Relaxed structures from a DFT study of these cases:
- tetrakis(tert-butoxo)hafnium adsorbed on a full inhibitor layer of bis(dimethylamino)dimethylsilane (bound by SiMe2(NMe2)2 → SiC4H12N* + C2H6N*; 1.3 per nm²) on bare W(110)
- the reaction Hf(OtBu)4 → C16H35HfO4* + H* (by C-H scission; Hf(OtBu)4 = tetrakis(tert-butoxo)hafnium) at a full inhibitor layer of bis(dimethylamino)dimethylsilane (bound by SiMe2(NMe2)2 → SiC4H12N* + C2H6N*; 1.3 per nm²) on bare W(110)
- the reaction Hf(OtBu)4 → Hf(OtBu)3* + OtBu* (Hf(OtBu)4 = tetrakis(tert-butoxo)hafnium) at a full inhibitor layer of bis(dimethylamino)dimethylsilane (bound by SiMe2(NMe2)2 → SiC4H12N* + C2H6N*; 1.3 per nm²) on bare W(110)
- the reaction [C2H6N]* + Hf(OtBu)4 → OtBu* + [C2H6N]Hf(OtBu)3 (Hf(OtBu)4 = tetrakis(tert-butoxo)hafnium) at a full inhibitor layer of bis(dimethylamino)dimethylsilane (bound by SiMe2(NMe2)2 → SiC4H12N* + C2H6N*; 1.3 per nm²) on bare W(110)
- tetrakis(tert-butoxo)hafnium adsorbed on a full inhibitor layer of bis(dimethylamino)dimethylsilane (bound by SiMe2(NMe2)2 → SiC4H12N* + C2H6N*; 1.3 per nm²), less one molecule per cell, on bare W(110)
- the reaction Hf(OtBu)4 → C16H35HfO4* + H* (by C-H scission; Hf(OtBu)4 = tetrakis(tert-butoxo)hafnium) at a full inhibitor layer of bis(dimethylamino)dimethylsilane (bound by SiMe2(NMe2)2 → SiC4H12N* + C2H6N*; 1.3 per nm²), less one molecule per cell, on bare W(110)

They can include metastable forms and reference structures, such as a clean host or a free molecule. Learned potentials proposed many of the starting structures, and made any amorphous part.

A slab (C12H36N4Si2W84), relaxed in r2SCAN+rVV10 with the first 42 atoms held:
138
Lattice="12.9382 0 0 -5.9863 11.47 0 0 0 25" pbc="T T F"
W 3.862 0.273 6
W 11.586 0.819 6
W 6.373 1.365 6
W 1.159 1.912 6
W 8.883 2.458 6
W 3.669 3.004 6
W -1.545 3.55 6
W 6.179 4.096 6
W 0.965 4.643 6
W 8.69 5.189 6
W 3.476 5.735 6
W -1.738 6.281 6
W 5.986 6.827 6
W 0.772 7.374 6
W 8.497 7.92 6
W 3.283 8.466 6
W -1.931 9.012 6
W 5.793 9.558 6
W 0.579 10.104 6
W -4.635 10.651 6
W 3.09 11.197 6
W 0 0 8.235
W 7.724 0.546 8.235
W 2.51 1.092 8.235
W 10.235 1.639 8.235
W 5.021 2.185 8.235
W -0.193 2.731 8.235
W 7.531 3.277 8.235
W 2.317 3.823 8.235
W 10.042 4.37 8.235
W 4.828 4.916 8.235
W -0.386 5.462 8.235
W 7.338 6.008 8.235
W 2.124 6.554 8.235
W -3.09 7.101 8.235
W 4.635 7.647 8.235
W -0.579 8.193 8.235
W 7.145 8.739 8.235
W 1.931 9.285 8.235
W -3.283 9.832 8.235
W 4.441 10.378 8.235
W -0.772 10.924 8.235
W 3.873 0.265 10.45
W 11.575 0.797 10.475
W 6.368 1.38 10.458
W 1.162 1.93 10.47
W 8.889 2.452 10.497
W 3.662 2.996 10.489
W -1.552 3.538 10.469
W 6.172 4.097 10.469
W 0.966 4.64 10.457
W 8.695 5.205 10.479
W 3.471 5.718 10.477
W -1.738 6.284 10.481
W 5.984 6.833 10.466
W 0.786 7.384 10.465
W 8.492 7.916 10.469
W 3.292 8.486 10.483
W -1.935 8.996 10.476
W 5.792 9.563 10.468
W 0.58 10.097 10.482
W -4.632 10.656 10.465
W 3.084 11.198 10.503
W 0.003 0.018 12.612
W -0.157 2.715 12.575
W 7.507 3.264 12.607
W 4.847 4.928 12.611
W -0.348 5.426 12.59
W 7.368 6.04 12.62
W 2.119 6.547 12.572
W 4.63 7.629 12.603
W 7.159 8.738 12.598
W -3.304 9.867 12.596
W -0.789 10.92 12.589
W 7.736 0.513 12.695
W 2.518 1.11 12.671
W 5.06 2.162 12.655
W 10.113 4.379 12.694
W -3.082 7.053 12.742
W -0.657 8.197 12.707
W 1.866 9.269 12.723
W 10.175 1.665 12.752
W 2.353 3.82 12.813
W 4.481 10.389 12.754
N 9.935 3.136 14.465
H 7.863 3.825 14.543
N -1.89 7.734 14.485
H 1.313 8.319 14.595
H -2.829 9.67 14.744
Si 2.619 10.707 14.847
Si 3.148 2.114 14.932
H -0.972 5.87 14.925
H 4.765 4.575 14.984
H 4.107 8.092 14.994
N 4.406 10.191 15.007
H 5.759 2.255 15.058
H -1.019 2.818 15.097
C 8.64 3.276 15.146
N 2.734 3.927 15.063
C -2.433 8.813 15.321
C 1.651 9.102 15.331
H 11.064 0.671 15.421
H 3.561 5.839 15.36
C -1.398 6.736 15.445
H 5.759 8.629 15.395
H 8.231 2.335 15.503
C 10.966 3.151 15.515
C 3.825 4.791 15.524
C 4.695 8.852 15.529
H 6.332 10.9 15.481
H 0.716 3.633 15.594
C 4.896 1.957 15.674
H 1.281 5.3 15.712
C 5.284 11.122 15.73
H 0.727 9.466 15.785
H 5.035 0.897 15.903
H -1.844 4.149 15.944
C 1.557 4.254 15.883
H 8.733 3.985 15.983
H -3.25 8.439 15.95
H -1.653 9.247 15.964
H 1.043 1.355 16.094
H -2.216 6.369 16.079
H -0.621 7.172 16.09
H 2.224 8.53 16.065
H 2.357 0.2 16.265
C 2.114 1.266 16.278
H 10.696 2.47 16.331
C 8.32 0.126 16.507
H 7.299 0.509 16.57
H 4.958 2.53 16.607
H 4.031 4.634 16.592
H 4.45 8.779 16.599
H 9.007 0.949 16.69
H 5.149 11.025 16.816
H 1.774 4.105 16.949
H 2.346 1.657 17.275
H 2.473 10.857 17.304

A slab (C22H54HfN2O4SiW84), relaxed in r2SCAN+rVV10 with the first 42 atoms held:
168
Lattice="12.9382 0 0 -5.9863 11.47 0 0 0 30" pbc="T T F"
W 3.862 0.273 6
W 11.586 0.819 6
W 6.373 1.365 6
W 1.159 1.912 6
W 8.883 2.458 6
W 3.669 3.004 6
W -1.545 3.55 6
W 6.179 4.096 6
W 0.965 4.643 6
W 8.69 5.189 6
W 3.476 5.735 6
W -1.738 6.281 6
W 5.986 6.827 6
W 0.772 7.374 6
W 8.497 7.92 6
W 3.283 8.466 6
W -1.931 9.012 6
W 5.793 9.558 6
W 0.579 10.104 6
W -4.635 10.651 6
W 3.09 11.197 6
W 0 0 8.235
W 7.724 0.546 8.235
W 2.51 1.092 8.235
W 10.235 1.639 8.235
W 5.021 2.185 8.235
W -0.193 2.731 8.235
W 7.531 3.277 8.235
W 2.317 3.823 8.235
W 10.042 4.37 8.235
W 4.828 4.916 8.235
W -0.386 5.462 8.235
W 7.338 6.008 8.235
W 2.124 6.554 8.235
W -3.09 7.101 8.235
W 4.635 7.647 8.235
W -0.579 8.193 8.235
W 7.145 8.739 8.235
W 1.931 9.285 8.235
W -3.283 9.832 8.235
W 4.441 10.378 8.235
W -0.772 10.924 8.235
W -1.934 9.009 10.447
W 3.863 0.279 10.451
W 11.578 0.808 10.474
W 6.387 1.371 10.469
W 1.163 1.942 10.483
W 8.887 2.44 10.47
W 3.659 3.004 10.475
W -1.518 3.578 10.493
W 6.185 4.094 10.473
W 0.96 4.651 10.513
W 8.689 5.182 10.471
W 3.45 5.716 10.485
W -1.729 6.283 10.482
W 5.984 6.831 10.463
W 0.771 7.354 10.488
W 8.484 7.906 10.465
W 3.295 8.472 10.469
W 5.794 9.556 10.462
W 0.577 10.113 10.464
W -4.638 10.648 10.457
W 3.082 11.192 10.48
W 2.502 1.07 12.592
W 10.259 1.652 12.589
W 5.002 2.177 12.632
W -0.193 2.748 12.64
W 10.078 4.383 12.596
W 4.793 4.912 12.569
W -3.106 7.075 12.61
W 4.644 7.642 12.595
W -0.61 8.218 12.623
W 7.154 8.716 12.624
W 1.933 9.282 12.645
W -3.311 9.81 12.576
W -0.774 10.931 12.56
W 6.941 11.465 12.599
W 7.725 0.578 12.735
W 7.469 3.317 12.672
W 7.39 6.005 12.709
W 2.143 6.547 12.65
W 4.478 10.374 12.754
W 2.344 3.795 12.88
W -0.391 5.498 12.911
H -1.543 8.436 14.446
N 7.273 4.663 14.452
H 2.65 0.444 14.604
H 7.719 1.59 14.602
H 4.915 2.849 14.613
H 5.119 4.903 14.737
Si 2.54 10.466 14.826
H 4.803 1.047 14.906
H 0.265 8.449 14.905
H 9.323 4.427 14.964
N 4.377 10.293 15.008
O 2.589 3.391 15.06
O -0.312 5.958 15.121
H -2.896 6.514 15.073
H 4.166 8.183 15.192
C 8.038 0.785 15.327
H 10.906 0.837 15.3
C 4.632 2.041 15.333
C 6.088 4.93 15.273
C -0.766 8.324 15.253
H 1.277 1.272 15.431
C 8.34 4.501 15.44
H 5.828 8.808 15.374
C 2.333 1.024 15.506
C 4.773 9.003 15.599
H 6.189 11.135 15.629
H 6.163 5.931 15.711
C 5.113 11.327 15.729
H 8.88 1.25 15.843
C 3.181 2.252 15.77
Hf 1.302 4.829 15.784
H 11.149 2.74 15.932
C -0.971 6.989 15.928
H -1.008 9.163 15.909
H 7.194 0.696 16.015
H 8.177 3.583 16.02
H 5.995 4.201 16.088
H 8.356 5.347 16.137
C -2.446 6.707 16.056
H 5.339 2.175 16.153
H 2.475 0.277 16.295
H 2.072 8.563 16.401
C 1.95 9.643 16.422
H -2.953 7.568 16.498
H 0.903 9.878 16.608
H -2.62 5.839 16.686
H 4.639 9.027 16.688
H 4.847 11.321 16.797
C 10.95 3.019 16.969
O 0.277 3.764 17.025
H 10.503 4.01 16.959
O 2.464 5.806 17.021
H 0.057 1.118 17.119
C 3.187 2.548 17.259
C -0.356 7.032 17.317
H 0.676 7.359 17.271
H 2.534 10.048 17.256
H 10.227 2.325 17.405
H 3.762 3.449 17.45
H 4.974 6.512 17.443
H 2.179 2.679 17.637
H 3.659 1.718 17.789
C -0.699 3.043 17.775
H -0.4 6.056 17.799
H 4.837 4.826 17.947
H -0.912 7.743 17.933
C -0.188 1.631 18.046
H 3.334 8.193 18.076
C 4.567 5.847 18.206
C 3.058 6.056 18.306
H 11.986 1.053 18.569
H 0.702 1.655 18.677
C 2.849 7.501 18.757
H 1.796 7.764 18.838
H -1.325 4.741 18.988
C -0.949 3.726 19.119
H 2.529 4.1 19.129
H 5.041 6.087 19.16
C 2.424 5.156 19.363
H 1.362 5.387 19.445
H 11.235 3.163 19.673
H -0.039 3.756 19.718
H 3.301 7.626 19.744
H 2.889 5.342 20.334

A slab (C22H54HfN2O4SiW84), relaxed in r2SCAN+rVV10 with the first 42 atoms held:
168
Lattice="12.9382 0 0 -5.9863 11.47 0 0 0 30" pbc="T T F"
W 3.862 0.273 6
W 11.586 0.819 6
W 6.373 1.365 6
W 1.159 1.912 6
W 8.883 2.458 6
W 3.669 3.004 6
W -1.545 3.55 6
W 6.179 4.096 6
W 0.965 4.643 6
W 8.69 5.189 6
W 3.476 5.735 6
W -1.738 6.281 6
W 5.986 6.827 6
W 0.772 7.374 6
W 8.497 7.92 6
W 3.283 8.466 6
W -1.931 9.012 6
W 5.793 9.558 6
W 0.579 10.104 6
W -4.635 10.651 6
W 3.09 11.197 6
W 0 0 8.235
W 7.724 0.546 8.235
W 2.51 1.092 8.235
W 10.235 1.639 8.235
W 5.021 2.185 8.235
W -0.193 2.731 8.235
W 7.531 3.277 8.235
W 2.317 3.823 8.235
W 10.042 4.37 8.235
W 4.828 4.916 8.235
W -0.386 5.462 8.235
W 7.338 6.008 8.235
W 2.124 6.554 8.235
W -3.09 7.101 8.235
W 4.635 7.647 8.235
W -0.579 8.193 8.235
W 7.145 8.739 8.235
W 1.931 9.285 8.235
W -3.283 9.832 8.235
W 4.441 10.378 8.235
W -0.772 10.924 8.235
W 3.861 0.274 10.458
W 11.581 0.807 10.485
W 6.38 1.368 10.463
W 1.164 1.914 10.466
W 8.889 2.438 10.469
W 3.667 3 10.459
W -1.523 3.577 10.485
W 6.182 4.107 10.467
W 0.962 4.634 10.491
W 8.687 5.185 10.468
W 3.463 5.735 10.471
W -1.725 6.278 10.483
W 5.987 6.835 10.469
W 0.765 7.348 10.499
W 8.486 7.907 10.473
W 3.297 8.478 10.471
W -1.932 9.011 10.457
W 5.793 9.558 10.466
W 0.573 10.114 10.471
W -4.637 10.649 10.467
W 3.083 11.19 10.491
W 0.008 -0.001 12.611
W 2.502 1.112 12.632
W 10.271 1.659 12.596
W 4.991 2.19 12.6
W 7.473 3.299 12.639
W 10.075 4.385 12.587
W 4.775 4.904 12.585
W 2.14 6.57 12.624
W -3.104 7.081 12.601
W 4.642 7.657 12.609
W -0.603 8.206 12.645
W 7.141 8.715 12.632
W -3.308 9.819 12.59
W -0.787 10.944 12.588
W 7.704 0.59 12.733
W -0.148 2.741 12.683
W 2.299 3.828 12.667
W 7.375 5.999 12.719
W 1.936 9.298 12.656
W 4.457 10.386 12.785
W -0.382 5.433 12.996
N 7.404 4.58 14.402
H -1.447 8.164 14.506
H 7.574 1.58 14.615
H 5.284 4.558 14.766
H 9.514 4.585 14.804
H 2.822 0.324 14.934
H 0.395 8.201 14.876
Si 2.469 10.461 14.859
O -0.327 5.616 15.02
N 4.312 10.562 15.024
H 10.377 1.207 15.184
C 7.741 0.721 15.324
C 6.252 4.484 15.29
C 8.543 4.457 15.308
C -0.619 8.042 15.261
H -2.859 6.624 15.393
H 4.383 8.48 15.403
H 11.895 0.393 15.53
H 5.941 9.307 15.518
H -5.158 10.618 15.512
C 10.815 0.314 15.649
C 4.876 9.396 15.738
H 6.769 0.549 15.787
Hf 0.467 3.497 15.83
H 6.247 3.513 15.801
H 8.54 3.474 15.787
H 3.829 6.035 15.888
C -0.772 6.689 15.921
C 3.075 0.559 15.979
H 3.611 1.504 15.995
H 6.274 5.284 16.041
H -0.842 8.846 15.964
H 8.422 1.149 16.063
H 8.498 5.229 16.084
C -2.228 6.492 16.279
H -2.246 11.227 16.314
O 1.009 1.702 16.35
H 4.292 3.411 16.369
H 2.219 8.577 16.53
C 1.99 9.638 16.501
O 1.972 4.414 16.589
C -4.947 10.766 16.575
H 10.57 0.323 16.72
H -2.378 5.495 16.684
H 0.927 9.769 16.694
C 1.792 0.603 16.797
H 4.733 9.5 16.821
H 1.132 6.796 16.889
H -4.335 9.923 16.91
C 3.665 6.073 16.968
H -2.531 7.237 17.019
O -1.029 3.605 17.09
H 7.058 10.755 17.139
C 0.092 6.669 17.165
H 3.019 6.92 17.189
H 2.539 10.137 17.308
H 9.691 2.246 17.397
C 4.084 3.654 17.408
C 3.043 4.763 17.455
H 4.619 6.253 17.468
H -0.017 5.73 17.695
H 9.329 3.921 17.838
H -0.203 7.484 17.831
H 3.724 2.756 17.9
H 5.009 3.966 17.897
H 11.987 1.221 18.206
C 9.841 3.013 18.156
C 2.097 0.719 18.297
C -1.608 3.276 18.352
H 2.955 0.093 18.555
H 2.321 1.746 18.578
H 1.248 0.386 18.893
C -0.928 2.041 18.924
C 2.528 4.918 18.885
H -1.909 5.343 18.962
H 1.832 5.752 18.97
H 0.115 2.264 19.144
H 9.387 2.675 19.089
H 2.021 4.004 19.203
C -1.437 4.434 19.336
H -0.381 4.636 19.519
H 3.364 5.099 19.565
H 11.521 1.724 19.847
H -1.902 4.176 20.29

A slab (C6H18N2SiW84), relaxed in r2SCAN+rVV10 with the first 42 atoms held:
111
Lattice="12.9382 0 0 -5.9863 11.47 0 0 0 25" pbc="T T F"
W 3.862 0.273 6
W 11.586 0.819 6
W 6.373 1.365 6
W 1.159 1.912 6
W 8.883 2.458 6
W 3.669 3.004 6
W -1.545 3.55 6
W 6.179 4.096 6
W 0.965 4.643 6
W 8.69 5.189 6
W 3.476 5.735 6
W -1.738 6.281 6
W 5.986 6.827 6
W 0.772 7.374 6
W 8.497 7.92 6
W 3.283 8.466 6
W -1.931 9.012 6
W 5.793 9.558 6
W 0.579 10.104 6
W -4.635 10.651 6
W 3.09 11.197 6
W 0 0 8.235
W 7.724 0.546 8.235
W 2.51 1.092 8.235
W 10.235 1.639 8.235
W 5.021 2.185 8.235
W -0.193 2.731 8.235
W 7.531 3.277 8.235
W 2.317 3.823 8.235
W 10.042 4.37 8.235
W 4.828 4.916 8.235
W -0.386 5.462 8.235
W 7.338 6.008 8.235
W 2.124 6.554 8.235
W -3.09 7.101 8.235
W 4.635 7.647 8.235
W -0.579 8.193 8.235
W 7.145 8.739 8.235
W 1.931 9.285 8.235
W -3.283 9.832 8.235
W 4.441 10.378 8.235
W -0.772 10.924 8.235
W 3.859 0.27 10.471
W 11.576 0.803 10.48
W 6.382 1.371 10.482
W 1.157 1.913 10.468
W 8.881 2.442 10.475
W 3.669 2.997 10.466
W -1.541 3.552 10.464
W 6.187 4.104 10.479
W 0.967 4.642 10.475
W 8.686 5.183 10.481
W 3.474 5.734 10.466
W -1.736 6.285 10.463
W 5.989 6.834 10.469
W 0.777 7.376 10.466
W 8.488 7.911 10.48
W 3.297 8.477 10.473
W -1.931 9.013 10.468
W 5.792 9.557 10.469
W 0.576 10.117 10.471
W -4.638 10.649 10.473
W 3.082 11.192 10.488
W 2.512 1.099 12.638
W 10.251 1.653 12.599
W 4.991 2.184 12.619
W -0.174 2.722 12.633
W 2.301 3.815 12.641
W 10.085 4.375 12.602
W 4.786 4.911 12.594
W -0.371 5.47 12.632
W 2.117 6.569 12.63
W -3.076 7.095 12.632
W 4.64 7.645 12.607
W -0.582 8.195 12.63
W 7.152 8.713 12.635
W 1.92 9.281 12.646
W -3.292 9.82 12.633
W -0.789 10.922 12.617
W -5.968 11.466 12.613
W 7.716 0.588 12.739
W 7.488 3.307 12.697
W 7.382 6.002 12.727
W 4.46 10.386 12.788
N 7.426 4.639 14.465
H 7.564 1.459 14.737
H 5.298 4.61 14.813
H 9.546 4.69 14.832
Si 2.518 10.411 14.86
N 4.357 10.509 15.057
H 10.496 1.153 15.231
C 7.776 0.609 15.438
C 6.255 4.598 15.359
C 8.586 4.666 15.372
H 4.516 8.413 15.354
H 11.983 0.264 15.567
H 6.017 9.324 15.594
C 10.896 0.245 15.694
C 4.935 9.34 15.752
H 6.818 0.391 15.912
H 6.246 3.676 15.956
H 8.587 3.779 16.018
H 6.259 5.464 16.032
H 8.575 5.567 15.999
H 2.24 8.226 16.088
H 8.455 1.056 16.169
H 0.81 9.248 16.185
C 1.901 9.253 16.222
H 10.66 0.257 16.767
H 4.722 9.391 16.827
H 2.216 9.614 17.208

A slab (C22H54HfN2O4SiW84), relaxed in r2SCAN+rVV10 with the first 42 atoms held:
168
Lattice="12.9382 0 0 -5.9863 11.47 0 0 0 30" pbc="T T F"
W 3.862 0.273 6
W 11.586 0.819 6
W 6.373 1.365 6
W 1.159 1.912 6
W 8.883 2.458 6
W 3.669 3.004 6
W -1.545 3.55 6
W 6.179 4.096 6
W 0.965 4.643 6
W 8.69 5.189 6
W 3.476 5.735 6
W -1.738 6.281 6
W 5.986 6.827 6
W 0.772 7.374 6
W 8.497 7.92 6
W 3.283 8.466 6
W -1.931 9.012 6
W 5.793 9.558 6
W 0.579 10.104 6
W -4.635 10.651 6
W 3.09 11.197 6
W 0 0 8.235
W 7.724 0.546 8.235
W 2.51 1.092 8.235
W 10.235 1.639 8.235
W 5.021 2.185 8.235
W -0.193 2.731 8.235
W 7.531 3.277 8.235
W 2.317 3.823 8.235
W 10.042 4.37 8.235
W 4.828 4.916 8.235
W -0.386 5.462 8.235
W 7.338 6.008 8.235
W 2.124 6.554 8.235
W -3.09 7.101 8.235
W 4.635 7.647 8.235
W -0.579 8.193 8.235
W 7.145 8.739 8.235
W 1.931 9.285 8.235
W -3.283 9.832 8.235
W 4.441 10.378 8.235
W -0.772 10.924 8.235
W -1.944 9.015 10.438
W -4.645 10.657 10.449
W 3.865 0.278 10.456
W 11.577 0.808 10.473
W 6.389 1.368 10.469
W 1.167 1.942 10.48
W 8.888 2.441 10.471
W 3.663 3.004 10.475
W -1.516 3.578 10.489
W 6.186 4.092 10.474
W 0.965 4.652 10.499
W 8.691 5.183 10.468
W 3.455 5.715 10.484
W -1.726 6.293 10.488
W 5.985 6.832 10.461
W 0.77 7.354 10.488
W 8.485 7.909 10.468
W 3.292 8.477 10.474
W 5.794 9.554 10.461
W 0.572 10.104 10.477
W 3.079 11.187 10.485
W 2.501 1.074 12.591
W 10.266 1.65 12.585
W 5.007 2.183 12.636
W -0.18 2.751 12.628
W 10.082 4.381 12.587
W 4.8 4.908 12.572
W 2.155 6.54 12.627
W -3.098 7.076 12.617
W 4.645 7.64 12.599
W 7.138 8.715 12.618
W -3.312 9.845 12.586
W -0.759 10.937 12.57
W 6.944 11.467 12.589
W 7.726 0.587 12.735
W 7.479 3.324 12.672
W 7.39 6.009 12.7
W -0.582 8.212 12.717
W 1.938 9.287 12.674
W 4.475 10.377 12.759
W 2.355 3.795 12.878
W -0.375 5.492 12.908
H -2.362 8.508 13.606
N 7.329 4.677 14.45
H 2.608 0.471 14.628
H 7.705 1.65 14.583
H 4.925 2.866 14.624
H 5.187 4.903 14.77
H -2.848 6.577 14.847
Si 2.578 10.548 14.838
H 4.78 1.06 14.871
H 9.402 4.485 14.915
C -0.366 8.269 14.913
O -0.344 5.87 15.047
N 4.414 10.41 15.014
O 2.593 3.407 15.062
H 0.701 8.314 15.126
H 10.878 0.987 15.232
C 8.037 0.861 15.318
C 4.631 2.047 15.326
C 6.158 4.915 15.3
H 4.262 8.306 15.292
H -0.807 9.184 15.333
C 8.426 4.551 15.411
H 5.904 8.98 15.428
C 2.328 1.048 15.542
H 1.272 1.303 15.499
H 6.2 11.337 15.589
C 11.105 0.024 15.69
C -0.898 7.083 15.692
C 4.848 9.156 15.658
H 8.868 1.344 15.835
C 3.189 2.273 15.78
Hf 1.339 4.877 15.77
H 6.237 5.905 15.762
C -2.407 6.996 15.764
H -2.838 7.983 15.938
H 7.193 0.754 16.003
H 11.15 2.945 15.98
H 8.296 3.641 16.011
H 5.345 2.142 16.144
H 6.082 4.165 16.097
H 8.45 5.409 16.093
H 2.491 0.303 16.328
H 2.183 8.688 16.491
C 2.008 9.758 16.456
H -2.714 6.334 16.575
H 0.944 9.939 16.611
H 4.725 9.229 16.747
H 10.845 0.046 16.757
C 10.986 3.282 17.007
H 10.657 4.321 16.96
O 2.51 5.892 16.969
H -0.039 1.243 17.111
O 0.354 3.855 17.072
C -0.401 7.138 17.134
H 0.677 7.262 17.173
C 3.215 2.582 17.266
H 2.56 10.233 17.275
H 3.782 3.492 17.442
H 5.011 6.582 17.423
H 10.19 2.688 17.463
H -0.853 8 17.629
H 2.211 2.702 17.659
H -0.681 6.241 17.688
H 3.707 1.762 17.794
C -0.666 3.193 17.813
H 4.858 4.896 17.921
C -0.248 1.746 18.051
H 3.411 8.273 18.077
C 4.594 5.919 18.181
C 3.086 6.137 18.265
H 11.896 1.204 18.568
H 0.647 1.703 18.675
C 2.874 7.58 18.717
H 1.821 7.858 18.733
H 2.517 4.185 19.07
H -1.12 4.913 19.075
H 5.061 6.154 19.14
C -0.858 3.86 19.175
C 2.43 5.24 19.31
H 1.372 5.489 19.384
H -1.671 3.363 19.709
H 3.265 7.688 19.731
H 0.045 3.778 19.779
H 2.891 5.412 20.285

A slab (C22H54HfN2O4SiW84), relaxed in r2SCAN+rVV10 with the first 42 atoms held:
168
Lattice="12.9382 0 0 -5.9863 11.47 0 0 0 30" pbc="T T F"
W 3.862 0.273 6
W 11.586 0.819 6
W 6.373 1.365 6
W 1.159 1.912 6
W 8.883 2.458 6
W 3.669 3.004 6
W -1.545 3.55 6
W 6.179 4.096 6
W 0.965 4.643 6
W 8.69 5.189 6
W 3.476 5.735 6
W -1.738 6.281 6
W 5.986 6.827 6
W 0.772 7.374 6
W 8.497 7.92 6
W 3.283 8.466 6
W -1.931 9.012 6
W 5.793 9.558 6
W 0.579 10.104 6
W -4.635 10.651 6
W 3.09 11.197 6
W 0 0 8.235
W 7.724 0.546 8.235
W 2.51 1.092 8.235
W 10.235 1.639 8.235
W 5.021 2.185 8.235
W -0.193 2.731 8.235
W 7.531 3.277 8.235
W 2.317 3.823 8.235
W 10.042 4.37 8.235
W 4.828 4.916 8.235
W -0.386 5.462 8.235
W 7.338 6.008 8.235
W 2.124 6.554 8.235
W -3.09 7.101 8.235
W 4.635 7.647 8.235
W -0.579 8.193 8.235
W 7.145 8.739 8.235
W 1.931 9.285 8.235
W -3.283 9.832 8.235
W 4.441 10.378 8.235
W -0.772 10.924 8.235
W 3.867 0.275 10.445
W 11.576 0.805 10.466
W 6.386 1.377 10.468
W 1.166 1.933 10.469
W 8.886 2.442 10.471
W 3.663 3.006 10.477
W -1.518 3.57 10.476
W 6.186 4.106 10.473
W 0.979 4.641 10.506
W 8.689 5.189 10.469
W 3.457 5.716 10.494
W -1.721 6.284 10.478
W 5.982 6.835 10.464
W 0.776 7.359 10.499
W 8.476 7.909 10.462
W 3.288 8.476 10.476
W -1.924 9.002 10.462
W 5.789 9.553 10.465
W 0.576 10.111 10.479
W -4.637 10.651 10.457
W 3.08 11.185 10.492
W -0.002 0.024 12.589
W 2.558 1.097 12.602
W 10.256 1.657 12.579
W 5.029 2.201 12.602
W -0.19 2.738 12.624
W 10.083 4.37 12.577
W 4.788 4.905 12.592
W 2.13 6.561 12.636
W -3.078 7.057 12.642
W 4.635 7.663 12.604
W 7.141 8.709 12.629
W -3.297 9.843 12.566
W -0.783 10.94 12.579
W 7.705 0.597 12.734
W 7.486 3.325 12.682
W 7.399 6.022 12.7
W -0.643 8.224 12.682
W 1.913 9.291 12.709
W -0.368 5.447 12.842
W 4.448 10.386 12.761
W 2.341 3.777 12.871
H -5.003 10.072 13.708
H 3.287 0.597 14.446
N 7.455 4.68 14.435
H 7.548 1.648 14.565
H -2.962 7.247 14.639
C -1.937 7.75 14.571
H 9.571 4.646 14.818
H 5.345 4.696 14.819
O -0.479 5.825 14.943
Si 2.562 10.549 14.875
H 1.512 0.686 15.006
H 10.501 1.348 15.032
H -2.155 8.727 15.024
N 4.423 10.687 14.983
H 4.786 2.445 15.085
O 2.203 3.169 15.142
H 0.558 8.394 15.125
C 2.563 0.782 15.288
C 7.82 0.827 15.288
C 8.602 4.663 15.341
C 6.31 4.822 15.336
H 4.638 8.629 15.429
H 11.993 0.528 15.47
H 6.131 9.57 15.51
C 10.902 0.467 15.552
C -1.051 7.013 15.568
C 5.06 9.587 15.735
H 6.893 0.64 15.832
Hf 0.631 4.313 15.789
H 6.32 5.814 15.805
C 2.823 2.118 15.94
H 8.536 1.317 15.951
H 8.556 3.778 15.987
H 8.602 5.562 15.972
C 0.066 7.937 15.987
H -3.18 11.419 15.956
C 4.302 2.391 16.071
H 6.343 4.056 16.122
H 3.097 7.14 16.255
H 4.118 5.737 16.474
H 10.614 0.535 16.609
H 4.786 1.599 16.647
H 4.466 3.344 16.568
H -2.443 5.722 16.594
H 0.806 7.383 16.554
H -0.349 8.729 16.614
C 2.244 9.933 16.652
C -1.796 6.564 16.816
H 2.535 8.907 16.847
H 4.914 9.72 16.815
O -0.593 3.339 16.946
H 1.198 10.059 16.919
C 3.597 6.532 17.009
H 1.167 1.641 17.21
O 1.601 5.263 17.159
H -2.4 7.386 17.207
C 2.17 2.042 17.314
H 2.83 10.585 17.31
H 9.891 2.459 17.354
H 4.334 7.143 17.537
H -1.083 6.269 17.586
H 2.116 3.006 17.811
H 9.967 4.161 17.825
H 12.093 0.916 17.897
H 2.742 1.362 17.949
C 2.587 5.912 17.963
C 10.261 3.152 18.11
C -1.161 3.051 18.23
H 3.842 4.159 18.292
H 1.402 7.724 18.318
C -0.776 1.643 18.703
C 3.304 4.908 18.868
C 1.909 6.939 18.873
H 0.238 1.62 19.102
H 9.785 2.913 19.064
H -1.016 5.052 19.084
C -0.657 4.042 19.276
H 0.433 4.057 19.283
H 11.486 1.333 19.502
H 2.604 4.404 19.537
H 4.031 5.442 19.484
H 1.178 6.439 19.511
H 2.655 7.413 19.514
H -1.006 3.739 20.266
